Relaxed structures: Immm V3B4(110) on Fm-3m TiC(100)

1 cell of V3B4(110) on 3 of TiC(100), with [1-10] along [001]; the film is strained by +2.1% and −1.3% in the plane and +0.1% along its normal. The learned potential PET-MAD placed the film on the substrate, for up to three pairs of terminations. DFT then relaxed up to 6 Å on each side of the interface, with the rest of the substrate held and the rest of the film rigid, and the same atoms of each slab alone.

The interface (20 B, 18 C, 18 Ti and 15 V atoms), relaxed in r2SCAN+rVV10:
71
Lattice="3.0589 3.0589 0 -6.1178 3.0589 0 0 0 35.84" pbc="T T F"
C -0.001 0 6.733
C -3.06 3.059 6.733
C -0.001 3.059 6.733
Ti -1.531 1.53 6.834
Ti 1.528 1.53 6.834
Ti -1.531 4.589 6.834
Ti -0.001 0.002 8.923
C -1.531 1.529 8.906
C 1.528 1.529 8.906
Ti -3.06 3.061 8.923
Ti -0.001 3.061 8.923
C -1.531 4.588 8.906
Ti -1.53 1.532 11.067
Ti 1.528 1.532 11.067
C -3.059 3.058 11.059
C 0 3.058 11.059
C 3.059 3.058 11.059
Ti -1.53 4.591 11.067
Ti 0 0.001 13.223
C -1.528 1.531 13.227
C 1.535 1.536 13.224
Ti -3.054 3.06 13.222
Ti 0.001 3.065 13.222
C -1.529 4.592 13.227
C 0.012 0.012 15.404
Ti -1.533 1.544 15.372
Ti 1.532 1.532 15.355
C -3.05 3.059 15.384
C 0 3.069 15.384
Ti -1.515 4.585 15.372
Ti 0.013 0.014 17.487
C 1.556 1.558 17.48
Ti 0.052 3.027 17.487
Ti -3.091 3.111 17.489
C -1.515 1.524 17.607
C -1.535 4.603 17.608
V -1.685 1.705 19.601
V -1.351 4.431 19.6
B 0.2 2.811 19.775
B -3.304 3.257 19.775
B 1.687 2.88 20.641
B -3.236 4.743 20.644
V -5.374 3.799 20.782
B -1.298 1.199 21.783
V -2.899 2.822 21.809
V -0.235 3.215 21.811
B -1.856 4.816 21.783
B 0.102 1.308 22.837
B -4.806 3.157 22.837
V -3.877 5.298 22.829
V -1.795 1.633 23.918
B 0.191 2.7 23.914
B -3.412 3.248 23.912
V -1.42 4.322 23.919
B 1.59 2.793 24.965
V -5.453 3.72 24.957
B -3.321 4.646 24.965
B -1.38 1.129 26.027
V -2.986 2.743 26.04
V -0.313 3.127 26.04
B -1.925 4.735 26.027
V -3.977 5.194 27.037
B 0.019 1.235 27.079
B -4.879 3.074 27.079
V -1.892 1.509 28.098
V -1.544 4.222 28.097
B 0.07 2.617 28.272
B -3.496 3.124 28.274
V -5.585 3.588 29.031
B 1.54 2.702 29.163
B -3.411 4.595 29.162

The strained slab of Immm V3B4(110) alone (20 B and 15 V atoms), relaxed in r2SCAN+rVV10:
35
Lattice="3.0589 3.0589 0 -6.1178 3.0589 0 0 0 23.04" pbc="T T F"
B 0.217 2.84 6.777
B -3.277 3.275 6.776
V -1.278 4.418 6.847
V -1.699 1.781 6.851
B 1.698 2.894 7.668
B -3.222 4.754 7.669
V -5.349 3.824 7.846
B -1.283 1.203 8.878
V -2.884 2.836 8.895
V -0.22 3.229 8.897
B -1.852 4.832 8.877
B 0.118 1.32 9.923
V 2.252 2.251 9.914
B -4.795 3.173 9.923
V -1.788 1.647 10.999
B 0.198 2.712 11.002
B -3.4 3.256 11
V -1.407 4.329 11.001
B 1.599 2.801 12.048
V -5.444 3.729 12.04
B -3.313 4.655 12.048
B -1.372 1.138 13.11
V -2.978 2.752 13.123
V -0.304 3.136 13.123
B -1.917 4.744 13.11
V -3.969 5.203 14.12
B 0.027 1.244 14.162
B -4.871 3.083 14.162
V -1.884 1.518 15.181
V -1.536 4.231 15.18
B 0.079 2.626 15.355
B -3.488 3.132 15.357
V -5.576 3.596 16.114
B 1.548 2.711 16.246
B -3.403 4.604 16.245

The interface (20 B, 18 C, 18 Ti and 15 V atoms), relaxed in r2SCAN+rVV10:
71
Lattice="3.0589 3.0589 0 -6.1178 3.0589 0 0 0 35.84" pbc="T T F"
C -0.001 0 7.039
C -3.06 3.059 7.039
C -0.001 3.059 7.039
Ti -1.531 1.53 7.139
Ti 1.528 1.53 7.139
Ti -1.531 4.589 7.139
Ti -0.001 0.002 9.228
C -1.531 1.529 9.212
C 1.528 1.529 9.212
Ti -3.06 3.061 9.228
Ti -0.001 3.061 9.228
C -1.531 4.588 9.212
Ti -1.53 1.532 11.373
Ti 1.528 1.532 11.373
C -3.059 3.058 11.365
C 0 3.058 11.365
C 3.059 3.058 11.365
Ti -1.53 4.591 11.373
Ti -0.011 0.009 13.501
C -1.53 1.53 13.534
C 1.525 1.533 13.531
Ti -3.054 3.059 13.511
Ti 0.006 3.054 13.531
C -1.526 4.587 13.553
Ti -4.586 4.576 15.645
Ti -1.518 4.587 15.6
C -3.051 6.105 15.622
Ti -1.555 1.556 15.692
C -3.049 3.058 15.731
C -0.019 3.075 15.737
Ti -0.064 0.036 17.592
C -1.545 1.512 17.911
C 1.495 1.514 17.899
Ti -2.933 3.002 17.864
Ti 0.044 3.016 17.939
C -1.584 4.662 18.394
B 0.618 1.158 19.372
B -4.509 2.809 19.463
V -3.488 4.939 19.638
V -1.401 1.381 20.213
B 0.545 2.489 20.412
B -3.052 2.931 20.452
V -1.101 4.016 20.473
B 1.942 2.554 21.53
V -5.093 3.452 21.535
B -2.975 4.336 21.57
B -1.017 0.88 22.549
V -2.643 2.461 22.594
V 0.055 2.852 22.555
B -1.568 4.453 22.584
B 0.372 0.955 23.634
B -4.534 2.807 23.635
V -3.61 4.943 23.653
V -1.527 1.285 24.693
B 0.465 2.354 24.693
B -3.137 2.897 24.694
V -1.147 3.963 24.693
B 1.859 2.436 25.757
V -5.183 3.366 25.758
B -3.054 4.291 25.759
B -1.078 0.771 26.807
V -2.711 2.38 26.788
V -0.05 2.78 26.787
B -1.66 4.413 26.809
V -3.715 4.832 27.819
B 0.29 0.862 27.999
B -4.631 2.72 28.005
V -1.66 1.203 28.819
V -1.227 3.83 28.82
B 0.355 2.329 28.9
B -3.16 2.787 28.901

The strained slab of Immm V3B4(110) alone (20 B and 15 V atoms), relaxed in r2SCAN+rVV10:
35
Lattice="3.0589 3.0589 0 -6.1178 3.0589 0 0 0 23.04" pbc="T T F"
B 0.461 1.014 6.768
B -4.491 2.907 6.77
V -3.505 5.059 6.918
B 0.531 2.488 7.632
B -3.016 2.978 7.633
V -1.414 1.368 7.844
V -1.077 4.09 7.845
B 1.923 2.532 8.862
V -5.097 3.466 8.905
B -2.973 4.37 8.861
B -1.028 0.865 9.928
V -2.648 2.491 9.911
V 0.043 2.857 9.908
B -1.58 4.478 9.928
B 0.367 0.962 10.992
B -4.544 2.813 10.993
V -3.611 4.953 10.983
V -1.535 1.292 12.039
B 0.457 2.36 12.038
B -3.145 2.903 12.039
V -1.155 3.97 12.038
B 1.851 2.442 13.102
V -5.191 3.373 13.103
B -3.062 4.297 13.104
V -2.719 2.387 14.133
V -0.058 2.787 14.132
B -1.087 0.778 14.152
B -1.668 4.419 14.154
V -3.724 4.839 15.164
B 0.282 0.868 15.344
B -4.64 2.727 15.35
V -1.668 1.209 16.164
B 0.346 2.335 16.245
B -3.169 2.794 16.246
V -1.235 3.836 16.165
